Relaxed structures from a DFT study of Co(EtCp)2 adsorbed on hydroxylated α-Al2O3(0001), with 15.3 bridging OH per nm²

They can include metastable forms and reference structures, such as a clean host or a free molecule. Learned potentials proposed many of the starting structures, and made any amorphous part.

A slab (Al49C14CoH39O84, net moment 1 μB), relaxed in r2SCAN+rVV10 with the first 35 atoms held:
187
Lattice="12.5758 0 0 -6.2879 10.891 0 0 0 31" pbc="T T F"
Al 0.001 0 5
Al 8.085 1.556 5
Al 3.594 3.112 5
Al -0.897 4.668 5
Al 7.187 6.224 5
Al 2.696 7.78 5
Al -1.796 9.335 5
O 11.002 0.59 5.137
O 1.299 1.069 5.137
O 3.871 1.453 5.137
O 6.511 2.146 5.137
O 9.383 2.625 5.137
O -0.621 3.009 5.137
O 2.019 3.702 5.137
O 4.892 4.181 5.137
O 7.464 4.565 5.137
O -2.472 5.258 5.137
O 0.401 5.737 5.137
O 2.972 6.121 5.137
O 5.612 6.814 5.137
O -4.091 7.293 5.137
O -1.519 7.677 5.137
O 1.121 8.369 5.137
O 3.994 8.848 5.137
O 6.565 9.233 5.137
O -3.37 9.925 5.137
O -0.498 10.404 5.137
O 2.074 10.789 5.137
Al 5.391 1.038 6.002
Al 0.899 2.594 6.002
Al 8.984 4.149 6.002
Al 4.492 5.705 6.002
Al 0.001 7.261 6.002
Al -4.49 8.817 6.002
Al 3.594 10.373 6.002
Al 2.696 0.519 6.281
Al 10.78 2.075 6.28
Al 6.289 3.631 6.281
Al 1.797 5.187 6.281
Al -2.694 6.742 6.281
Al 5.391 8.298 6.281
Al 0.899 9.854 6.281
O 4.275 0.066 7.282
O 6.789 0.559 7.278
O 9.597 0.933 7.277
O -0.216 1.621 7.279
O 2.298 2.116 7.278
O 5.106 2.489 7.279
O 7.868 3.178 7.28
O 10.382 3.672 7.277
O 0.616 4.045 7.278
O 3.377 4.734 7.282
O 5.89 5.227 7.278
O 8.699 5.601 7.279
O -1.114 6.289 7.281
O 1.399 6.783 7.279
O 4.208 7.157 7.28
O 6.97 7.844 7.281
O -3.092 8.338 7.28
O -0.284 8.712 7.28
O 2.478 9.401 7.282
O 4.992 9.894 7.277
O -4.774 10.267 7.277
Al 8.086 1.555 8.148
Al -6.286 10.889 8.146
Al 3.595 3.111 8.152
Al -0.896 4.667 8.15
Al 7.187 6.222 8.153
Al 2.696 7.778 8.153
Al -1.795 9.333 8.153
Al 5.386 1.037 8.612
Al 0.897 2.594 8.61
Al 8.981 4.152 8.61
Al 4.489 5.707 8.612
Al -0.003 7.262 8.613
Al -4.492 8.816 8.613
Al 3.591 10.373 8.61
O 8.362 0.122 9.465
O 11.182 0.475 9.465
O 1.118 0.961 9.457
O 3.869 1.678 9.466
O 6.693 2.034 9.466
O 9.198 2.52 9.463
O -0.621 3.236 9.457
O 2.201 3.59 9.471
O 4.704 4.077 9.466
O 7.46 4.788 9.462
O -2.288 5.147 9.469
O 0.216 5.634 9.469
O 2.971 6.346 9.467
O 5.795 6.702 9.471
O 8.298 7.185 9.469
O -1.521 7.898 9.468
O 1.305 8.258 9.47
O 3.807 8.745 9.468
O 6.563 9.454 9.461
O -3.187 9.812 9.47
O -0.685 10.298 9.466
Al 2.697 0.516 10.391
Al 10.782 2.075 10.384
Al 6.285 3.629 10.383
Al 1.8 5.188 10.39
Al -2.694 6.739 10.394
Al 5.39 8.298 10.389
Al 0.897 9.854 10.388
Al 12.559 0.017 10.71
Al 8.066 1.573 10.716
Al 3.57 3.131 10.723
Al -0.917 4.686 10.72
Al 7.164 6.245 10.725
Al 2.673 7.803 10.725
Al -1.819 9.354 10.726
O 6.935 0.448 11.602
O 9.601 1.114 11.591
O -0.41 1.552 11.582
O 2.447 2 11.614
H 0.34 2.17 11.602
O 5.112 2.66 11.575
O 7.669 3.106 11.612
O -2.038 3.553 11.603
H 8.409 3.737 11.586
O 0.623 4.215 11.576
O 3.173 4.655 11.63
O 6.039 5.111 11.611
O 8.705 5.76 11.568
O -1.319 6.204 11.636
O 1.552 6.669 11.617
O 4.213 7.332 11.577
O 6.763 7.767 11.629
O -2.948 8.221 11.607
O -0.277 8.879 11.572
O 2.271 9.327 11.629
O 5.149 9.784 11.616
H 3.021 9.947 11.649
O -4.77 10.44 11.572
O -2.218 10.877 11.63
H 4.825 0.598 11.654
H 3.927 5.269 11.651
H -0.571 6.825 11.657
H 7.518 8.379 11.654
H 7.317 0.172 12.438
H 2.84 1.707 12.44
H -1.677 3.271 12.45
H 6.432 4.839 12.444
H 1.963 6.383 12.437
H 5.56 9.483 12.43
H 9.729 1.442 12.484
H 5.251 2.957 12.475
H 0.767 4.51 12.475
H 8.874 5.965 12.488
H 4.371 7.608 12.48
H -2.585 7.947 12.452
H -0.109 9.139 12.477
H -4.634 10.71 12.481
H 11.387 0.541 13.557
H 8.838 3.323 13.582
H 0.587 2.498 13.872
H 7.083 1.889 13.98
H -1.678 5.007 14
H 3.476 9.776 14.07
H 8.254 0.677 14.495
C 11.717 0.932 14.506
C 9.263 3.588 14.537
C 0.076 1.982 14.672
H 4.831 8.867 14.749
C 7.388 1.262 14.821
C -2.222 4.464 14.764
H 6.572 0.571 15.041
C 3.863 9.32 14.984
H 3.175 8.521 15.267
Co 10.888 2.615 15.537
C 11.253 0.558 15.803
C 8.871 3.056 15.802
C 7.742 2.105 16.04
C 0.274 2.191 16.085
C 4.01 10.333 16.116
C -2.018 4.572 16.186
H 6.862 2.684 16.346
H 3.024 10.73 16.376
H 0.938 2.918 16.528
H -1.261 5.172 16.669
C -0.567 1.301 16.775
C 9.636 3.724 16.822
H 7.981 1.464 16.895
H 4.367 9.823 17.017
H -0.681 1.222 17.846
H 9.555 3.542 17.884

A slab (Al49C14CoH39O84, net moment 1 μB), relaxed in r2SCAN+rVV10 with the first 35 atoms held:
187
Lattice="12.5758 0 0 -6.2879 10.891 0 0 0 31" pbc="T T F"
Al 0.001 0 5
Al 8.085 1.556 5
Al 3.594 3.112 5
Al -0.897 4.668 5
Al 7.187 6.224 5
Al 2.696 7.78 5
Al -1.796 9.335 5
O 11.002 0.59 5.137
O 1.299 1.069 5.137
O 3.871 1.453 5.137
O 6.511 2.146 5.137
O 9.383 2.625 5.137
O -0.621 3.009 5.137
O 2.019 3.702 5.137
O 4.892 4.181 5.137
O 7.464 4.565 5.137
O -2.472 5.258 5.137
O 0.401 5.737 5.137
O 2.972 6.121 5.137
O 5.612 6.814 5.137
O -4.091 7.293 5.137
O -1.519 7.677 5.137
O 1.121 8.369 5.137
O 3.994 8.848 5.137
O 6.565 9.233 5.137
O -3.37 9.925 5.137
O -0.498 10.404 5.137
O 2.074 10.789 5.137
Al 5.391 1.038 6.002
Al 0.899 2.594 6.002
Al 8.984 4.149 6.002
Al 4.492 5.705 6.002
Al 0.001 7.261 6.002
Al -4.49 8.817 6.002
Al 3.594 10.373 6.002
Al 2.696 0.519 6.281
Al 10.78 2.075 6.281
Al 6.289 3.631 6.281
Al 1.797 5.187 6.281
Al -2.694 6.742 6.281
Al 5.39 8.298 6.28
Al 0.899 9.854 6.281
O 4.275 0.066 7.281
O 6.789 0.559 7.279
O 9.597 0.933 7.279
O -0.217 1.621 7.28
O 2.298 2.116 7.278
O 5.106 2.489 7.28
O 7.868 3.177 7.281
O 10.382 3.671 7.278
O 0.615 4.045 7.279
O 3.377 4.732 7.283
O 5.89 5.226 7.278
O 8.699 5.6 7.279
O -1.114 6.289 7.281
O 1.399 6.782 7.279
O 4.207 7.156 7.279
O 6.97 7.844 7.28
O -3.092 8.339 7.278
O -0.283 8.712 7.279
O 2.478 9.401 7.281
O 4.992 9.894 7.276
O -4.774 10.268 7.277
Al -6.286 10.889 8.146
Al 8.085 1.555 8.151
Al 3.595 3.109 8.154
Al -0.897 4.667 8.152
Al 7.187 6.222 8.15
Al 2.696 7.777 8.152
Al -1.795 9.334 8.15
Al 5.387 1.038 8.613
Al 0.896 2.595 8.611
Al 8.981 4.151 8.612
Al 4.488 5.704 8.612
Al -0.002 7.261 8.613
Al -4.492 8.817 8.61
Al 3.589 10.373 8.61
O 8.361 0.121 9.467
O 11.182 0.475 9.466
O 1.114 0.963 9.46
O 3.868 1.677 9.467
O 6.694 2.033 9.469
O 9.197 2.52 9.467
O -0.623 3.235 9.461
O 2.202 3.588 9.474
O 4.705 4.076 9.469
O 7.461 4.788 9.464
O -2.289 5.146 9.468
O 0.215 5.633 9.468
O 2.971 6.344 9.467
O 5.794 6.7 9.468
O 8.298 7.186 9.464
O -1.522 7.9 9.463
O 1.305 8.257 9.47
O 3.806 8.744 9.466
O 6.563 9.454 9.457
O -3.188 9.815 9.469
O -0.683 10.299 9.466
Al 2.693 0.518 10.393
Al 10.78 2.075 10.385
Al 6.29 3.629 10.389
Al 1.798 5.186 10.392
Al -2.693 6.741 10.392
Al 5.388 8.296 10.38
Al 0.9 9.852 10.389
Al 12.556 0.018 10.71
Al 8.064 1.575 10.723
Al 3.572 3.132 10.728
Al -0.921 4.689 10.723
Al 7.166 6.242 10.721
Al 2.674 7.799 10.724
Al -1.816 9.352 10.718
O 6.937 0.444 11.611
H 4.834 0.601 11.64
O 9.603 1.102 11.581
O -0.419 1.548 11.6
O 2.452 1.999 11.62
H 0.33 2.167 11.623
O 5.115 2.656 11.571
O 7.663 3.098 11.629
O -2.044 3.555 11.612
O 0.619 4.212 11.574
O 3.172 4.654 11.632
O 6.042 5.113 11.613
O 8.705 5.77 11.571
O -1.325 6.209 11.627
O 1.551 6.668 11.615
O 4.216 7.33 11.575
O 6.772 7.774 11.614
O -2.953 8.23 11.594
H 7.526 8.391 11.594
O -0.276 8.877 11.566
O 2.274 9.323 11.63
O 5.154 9.775 11.615
H 3.023 9.942 11.648
O -4.775 10.447 11.574
O -2.209 10.879 11.623
H 8.417 3.712 11.65
H 3.924 5.269 11.657
H -0.578 6.83 11.658
H 7.329 0.158 12.439
H 2.849 1.69 12.438
H -1.652 3.277 12.444
H 6.441 4.827 12.438
H 1.952 6.383 12.44
H 5.585 9.462 12.416
H 9.745 1.412 12.477
H 5.283 2.915 12.476
H 0.769 4.492 12.477
H 8.886 6.009 12.48
H 4.365 7.617 12.476
H -2.633 7.98 12.465
H -0.112 9.114 12.478
H -4.688 10.696 12.498
H 11.662 0.285 13.606
H -2.98 10.134 13.616
H 7.618 8.288 13.711
H 1.057 2.024 13.988
H 3.778 9.44 14.049
C -3.439 9.72 14.506
C 12.085 0.54 14.564
H 5.077 8.386 14.632
C -4.455 8.741 14.554
C 0.56 1.459 14.765
C 4.153 8.898 14.92
H 3.41 8.141 15.18
Co -5.101 10.5 15.521
H 4.21 1.027 15.574
C 5.466 10.865 15.837
C -4.765 8.524 15.938
C -3.078 10.07 15.861
H -1.028 10.586 15.989
C 4.41 9.835 16.096
C 4.289 0.15 16.225
C 0.821 1.545 16.18
H 7.05 7.855 16.314
H 3.476 10.353 16.351
H 1.563 2.177 16.644
C -3.85 9.271 16.737
C -0.064 0.668 16.84
H 4.685 9.259 16.985
C 4.277 0.578 17.686
H -3.841 9.311 17.815
H -0.103 0.473 17.902
H 5.052 1.319 17.884
H 3.312 1.01 17.958
H -1.832 10.618 18.346

A slab (Al49C14CoH39O84, net moment 1 μB), relaxed in r2SCAN+rVV10 with the first 35 atoms held:
187
Lattice="12.5758 0 0 -6.2879 10.891 0 0 0 31" pbc="T T F"
Al 0.001 0 5
Al 8.085 1.556 5
Al 3.594 3.112 5
Al -0.897 4.668 5
Al 7.187 6.224 5
Al 2.696 7.78 5
Al -1.796 9.335 5
O 11.002 0.59 5.137
O 1.299 1.069 5.137
O 3.871 1.453 5.137
O 6.511 2.146 5.137
O 9.383 2.625 5.137
O -0.621 3.009 5.137
O 2.019 3.702 5.137
O 4.892 4.181 5.137
O 7.464 4.565 5.137
O -2.472 5.258 5.137
O 0.401 5.737 5.137
O 2.972 6.121 5.137
O 5.612 6.814 5.137
O -4.091 7.293 5.137
O -1.519 7.677 5.137
O 1.121 8.369 5.137
O 3.994 8.848 5.137
O 6.565 9.233 5.137
O -3.37 9.925 5.137
O -0.498 10.404 5.137
O 2.074 10.789 5.137
Al 5.391 1.038 6.002
Al 0.899 2.594 6.002
Al 8.984 4.149 6.002
Al 4.492 5.705 6.002
Al 0.001 7.261 6.002
Al -4.49 8.817 6.002
Al 3.594 10.373 6.002
Al 2.696 0.519 6.28
Al 10.78 2.075 6.281
Al 6.289 3.631 6.281
Al 1.797 5.187 6.281
Al -2.694 6.742 6.281
Al 5.391 8.298 6.282
Al 0.899 9.854 6.281
O 4.276 0.065 7.28
O 6.789 0.559 7.277
O 9.598 0.932 7.279
O -0.216 1.621 7.28
O 2.297 2.115 7.276
O 5.107 2.489 7.277
O 7.868 3.177 7.281
O 10.382 3.671 7.278
O 0.614 4.045 7.278
O 3.377 4.734 7.279
O 5.891 5.228 7.278
O 8.699 5.601 7.279
O -1.114 6.289 7.28
O 1.399 6.783 7.279
O 4.208 7.156 7.281
O 6.97 7.845 7.282
O -3.092 8.338 7.279
O -0.283 8.712 7.279
O 2.479 9.4 7.282
O 4.993 9.893 7.279
O -4.775 10.268 7.279
Al 3.594 3.111 8.146
Al 0.002 -0.001 8.15
Al 8.087 1.554 8.151
Al -0.897 4.667 8.151
Al 7.188 6.222 8.153
Al 2.696 7.777 8.154
Al -1.795 9.333 8.15
Al 5.388 1.038 8.609
Al 0.896 2.595 8.61
Al 8.981 4.151 8.611
Al 4.489 5.707 8.612
Al -0.002 7.261 8.612
Al -4.493 8.817 8.613
Al 3.592 10.371 8.612
O 8.362 0.12 9.465
O 11.185 0.477 9.468
O 1.113 0.964 9.463
O 3.865 1.675 9.457
O 6.697 2.031 9.466
O 9.197 2.521 9.466
O -0.625 3.232 9.461
O 2.202 3.591 9.466
O 4.707 4.075 9.46
O 7.462 4.789 9.465
O -2.289 5.147 9.467
O 0.214 5.632 9.466
O 2.97 6.343 9.467
O 5.796 6.701 9.472
O 8.298 7.188 9.469
O -1.522 7.901 9.464
O 1.306 8.256 9.47
O 3.808 8.742 9.47
O 6.566 9.456 9.469
O -3.188 9.813 9.47
O -0.682 10.299 9.464
Al 2.696 0.517 10.388
Al 10.779 2.074 10.385
Al 6.29 3.629 10.383
Al 1.795 5.184 10.393
Al -2.694 6.742 10.391
Al 5.391 8.297 10.391
Al 0.901 9.851 10.386
Al 12.556 0.018 10.719
Al 8.064 1.576 10.722
Al 3.576 3.127 10.711
Al -0.922 4.69 10.721
Al 7.163 6.243 10.727
Al 2.674 7.796 10.728
Al -1.816 9.354 10.72
O 5.117 2.649 11.545
O 6.947 0.44 11.62
H 4.828 0.617 11.614
O 9.606 1.102 11.572
O -0.415 1.549 11.616
O 2.444 2.003 11.598
H 0.335 2.169 11.6
O 7.662 3.097 11.628
O -2.046 3.557 11.609
H 8.415 3.713 11.649
O 0.618 4.215 11.567
O 3.182 4.649 11.622
O 6.037 5.108 11.612
H 3.935 5.265 11.634
O 8.705 5.768 11.571
O -1.324 6.21 11.627
O 1.549 6.664 11.612
O 4.217 7.322 11.572
O 6.764 7.766 11.634
O -2.944 8.229 11.611
O -0.275 8.88 11.568
O 2.275 9.32 11.631
O 5.144 9.782 11.614
O -4.769 10.448 11.586
O -2.207 10.884 11.612
H -0.571 6.824 11.654
H 7.52 8.377 11.658
H 3.032 9.93 11.651
H 7.376 0.131 12.423
H -1.658 3.297 12.448
H 6.426 4.814 12.44
H -2.565 7.955 12.449
H 5.543 9.491 12.438
H 9.762 1.382 12.474
H 2.765 1.753 12.47
H 5.288 2.868 12.46
H 0.747 4.441 12.49
H 8.878 6.019 12.477
H 1.914 6.384 12.455
H 4.381 7.566 12.482
H -0.113 9.132 12.476
H -4.625 10.767 12.478
H 2.451 3.633 13.561
H 0.222 2.125 13.765
H 3.874 0.22 13.851
H 5.898 1.484 13.923
H 3.796 5.485 14.115
H 5.052 2.953 14.435
C 1.909 3.403 14.469
C 0.732 2.631 14.574
C 5.812 2.219 14.726
H -4.738 10.053 14.665
H 6.773 2.731 14.804
C 3.492 0.238 14.864
C 3.591 5.873 15.116
H 2.678 6.473 15.064
C -4.023 10.576 15.286
H 4.414 6.532 15.399
Co 2.21 1.723 15.72
C 2.282 3.83 15.795
C 4.087 0.877 16.003
C 5.416 1.563 16.042
C 0.365 2.587 15.966
C 3.433 4.734 16.125
H 4.368 4.17 16.168
H 6.178 0.823 16.318
H -0.488 2.063 16.373
C 1.276 3.388 16.698
C -4.159 10.797 16.703
H 5.413 2.3 16.851
C 3.276 0.592 17.15
H 3.28 5.14 17.129
H -4.997 10.488 17.31
H 1.273 3.554 17.764
H 3.473 0.929 18.157

A slab (Al49C14CoH39O84, net moment 1 μB), relaxed in r2SCAN+rVV10 with the first 35 atoms held:
187
Lattice="12.5758 0 0 -6.2879 10.891 0 0 0 31" pbc="T T F"
Al 0.001 0 5
Al 8.085 1.556 5
Al 3.594 3.112 5
Al -0.897 4.668 5
Al 7.187 6.224 5
Al 2.696 7.78 5
Al -1.796 9.335 5
O 11.002 0.59 5.137
O 1.299 1.069 5.137
O 3.871 1.453 5.137
O 6.511 2.146 5.137
O 9.383 2.625 5.137
O -0.621 3.009 5.137
O 2.019 3.702 5.137
O 4.892 4.181 5.137
O 7.464 4.565 5.137
O -2.472 5.258 5.137
O 0.401 5.737 5.137
O 2.972 6.121 5.137
O 5.612 6.814 5.137
O -4.091 7.293 5.137
O -1.519 7.677 5.137
O 1.121 8.369 5.137
O 3.994 8.848 5.137
O 6.565 9.233 5.137
O -3.37 9.925 5.137
O -0.498 10.404 5.137
O 2.074 10.789 5.137
Al 5.391 1.038 6.002
Al 0.899 2.594 6.002
Al 8.984 4.149 6.002
Al 4.492 5.705 6.002
Al 0.001 7.261 6.002
Al -4.49 8.817 6.002
Al 3.594 10.373 6.002
Al 2.696 0.52 6.281
Al 10.78 2.075 6.281
Al 6.289 3.631 6.281
Al 1.797 5.187 6.281
Al -2.694 6.742 6.281
Al 5.39 8.299 6.281
Al 0.899 9.854 6.281
O 4.274 0.066 7.282
O 6.788 0.559 7.278
O 9.597 0.933 7.278
O -0.216 1.622 7.28
O 2.297 2.116 7.278
O 5.106 2.489 7.279
O 7.868 3.177 7.281
O 10.382 3.671 7.279
O 0.614 4.045 7.28
O 3.377 4.733 7.282
O 5.89 5.226 7.278
O 8.699 5.6 7.278
O -1.115 6.289 7.282
O 1.399 6.782 7.279
O 4.207 7.156 7.279
O 6.97 7.845 7.28
O -3.092 8.339 7.279
O -0.284 8.712 7.28
O 2.478 9.4 7.28
O 4.992 9.895 7.277
O -4.774 10.268 7.278
Al 0.002 0 8.148
Al 7.187 6.222 8.15
Al 8.085 1.554 8.151
Al 3.594 3.11 8.153
Al -0.898 4.666 8.153
Al 2.696 7.779 8.15
Al -1.796 9.334 8.152
Al 5.386 1.039 8.612
Al 0.895 2.596 8.612
Al 8.98 4.149 8.612
Al 4.488 5.705 8.612
Al -0.004 7.261 8.612
Al -4.494 8.817 8.61
Al 3.591 10.374 8.61
O 8.358 0.12 9.462
O 11.185 0.48 9.466
O 1.113 0.966 9.463
O 3.868 1.678 9.466
O 6.692 2.033 9.468
O 9.195 2.519 9.466
O -0.624 3.233 9.466
O 2.202 3.591 9.471
O 4.705 4.077 9.468
O 7.461 4.787 9.463
O -2.29 5.146 9.469
O 0.213 5.633 9.469
O 2.972 6.345 9.467
O 5.792 6.699 9.468
O 8.299 7.186 9.462
O -1.522 7.901 9.466
O 1.304 8.257 9.467
O 3.808 8.744 9.465
O 6.564 9.458 9.46
O -3.19 9.813 9.473
O -0.686 10.299 9.466
Al 2.696 0.52 10.391
Al 10.777 2.074 10.391
Al 6.288 3.629 10.387
Al 1.797 5.187 10.39
Al -2.695 6.74 10.39
Al 5.392 8.298 10.389
Al 0.896 9.852 10.385
Al 12.556 0.018 10.712
Al 8.06 1.576 10.722
Al 3.571 3.134 10.725
Al -0.922 4.688 10.726
Al 7.164 6.239 10.718
Al 2.675 7.799 10.719
Al -1.82 9.355 10.725
O 6.936 0.443 11.61
H 4.826 0.601 11.648
O 9.601 1.099 11.568
O -0.417 1.543 11.623
O 2.448 2.002 11.615
H 0.332 2.164 11.641
O 5.112 2.657 11.57
O 7.66 3.098 11.627
O -2.051 3.556 11.605
O 0.62 4.213 11.571
O 3.17 4.655 11.632
O 6.043 5.111 11.618
O 8.703 5.771 11.572
O -1.323 6.21 11.63
O 1.55 6.671 11.614
O 4.212 7.334 11.586
O 6.767 7.766 11.605
O -2.948 8.226 11.613
H 7.52 8.381 11.613
O -0.277 8.879 11.57
O 2.278 9.328 11.619
O 5.147 9.78 11.603
H 3.021 9.957 11.604
O -4.773 10.45 11.58
O -2.216 10.878 11.628
H 8.417 3.709 11.651
H 3.922 5.27 11.661
H -0.571 6.826 11.653
H 7.327 0.169 12.443
H 2.84 1.721 12.446
H 6.458 4.812 12.431
H 1.953 6.382 12.436
H -2.565 7.938 12.446
H 9.741 1.319 12.491
H 5.282 2.914 12.475
H -1.695 3.28 12.453
H 0.785 4.471 12.477
H 8.854 6.039 12.479
H 4.358 7.653 12.478
H -0.114 9.144 12.475
H 5.511 9.526 12.458
H -4.666 10.794 12.468
H 11.503 0.666 13.614
H -4.804 8.975 13.641
H 3.417 9.543 13.713
H 5.954 7.07 14.029
H -3.252 10.785 14.109
C 11.067 0.235 14.506
H 1.588 0.827 14.555
C 7.374 8.682 14.599
C 3.868 10.036 14.563
C 6.387 7.679 14.81
C 2.539 0.429 14.924
H 3.177 1.274 15.193
Co 5.612 9.459 15.537
C 11.42 0.535 15.852
C -4.928 9.281 15.856
C 3.564 9.765 15.944
C -3.983 10.41 16.126
H -0.441 1.282 16.17
C 6.16 7.548 16.223
H 2.893 8.997 16.302
H -3.022 9.994 16.455
H 5.476 6.859 16.694
C 4.337 10.623 16.748
C 6.923 8.54 16.865
H 1.928 0.102 16.972
H 6.94 8.754 17.924
C 4.335 10.706 18.238
H 8.567 0.476 18.448
H 9.732 1.794 18.36
H 11.612 0.13 18.585
H 4.157 9.712 18.661
C 9.564 0.791 18.758
H 9.582 0.849 19.848

The free adsorbate (C14CoH18, net moment 1 μB), relaxed in r2SCAN+rVV10:
33
C14CoH18
Co 0.854 0.881 0.081
C 1.606 -0.417 1.512
C 1.269 -1.172 0.325
C 0.31 -2.319 0.281
C -0.041 -2.775 -1.129
C 2.057 -0.67 -0.73
C 2.829 0.424 -0.217
C 2.616 0.514 1.19
H 1.165 -0.57 2.486
H -0.599 -2.05 0.828
H 0.745 -3.16 0.835
H -0.792 -3.566 -1.109
H -0.432 -1.946 -1.722
H 0.839 -3.164 -1.644
H 2.026 -0.99 -1.759
H 3.506 1.038 -0.793
H 3.059 1.238 1.857
C -0.824 1.382 -1.133
C -1.181 1.308 0.245
C -2.258 0.467 0.862
C -2.964 -0.466 -0.112
C -0.426 2.313 0.95
C 0.447 2.927 0.037
C 0.232 2.32 -1.25
H -1.217 0.766 -1.926
H -1.838 -0.107 1.695
H -2.995 1.14 1.314
H -2.264 -1.156 -0.582
H -3.457 0.099 -0.905
H -3.725 -1.056 0.4
H -0.489 2.507 2.01
H 1.179 3.688 0.261
H 0.761 2.57 -2.158
